Relaxed crystal structures

GdHgSb2 (C2221), relaxed in r2SCAN:
{"group": "C222_1", "cell": {"a": 4.346, "b": 23.25, "c": 4.343}, "sites": [["Gd", "4b", 0, 0.1431, 0.25], ["Hg", "4a", 0.2322, 0, 0], ["Sb", "4b", 0, 0.3934, 0.25], ["Sb", "4b", 0, 0.7503, 0.25]]}

GdPd2Sb (Fm-3m), relaxed in r2SCAN:
{"group": "Fm-3m", "cell": {"a": 6.81}, "sites": [["Gd", "4a", 0, 0, 0], ["Sb", "4b", 0.5, 0.5, 0.5], ["Pd", "8c", 0.25, 0.25, 0.25]]}

GdMg3Hg4 (Im-3m), relaxed in r2SCAN:
{"group": "Im-3m", "cell": {"a": 7.098}, "sites": [["Gd", "2a", 0, 0, 0], ["Mg", "6b", 0, 0.5, 0.5], ["Hg", "8c", 0.25, 0.25, 0.25]]}

GdHgIn6 (Fm-3m), relaxed in r2SCAN:
{"group": "Fm-3m", "cell": {"a": 9.343}, "sites": [["Gd", "4a", 0, 0, 0], ["Hg", "4b", 0.5, 0.5, 0.5], ["In", "24d", 0, 0.25, 0.25]]}

GdHg2In5 (I4/mmm), relaxed in r2SCAN:
{"group": "I4/mmm", "cell": {"a": 6.551, "c": 9.376}, "sites": [["Gd", "2a", 0, 0, 0], ["In", "2b", 0, 0, 0.5], ["Hg", "4c", 0, 0.5, 0], ["In", "8f", 0.25, 0.25, 0.25]]}

GdHg3In4 (I4/mmm), relaxed in r2SCAN:
{"group": "I4/mmm", "cell": {"a": 6.598, "c": 9.163}, "sites": [["Gd", "2a", 0, 0, 0], ["Hg", "2b", 0, 0, 0.5], ["Hg", "4c", 0, 0.5, 0], ["In", "8f", 0.25, 0.25, 0.25]]}
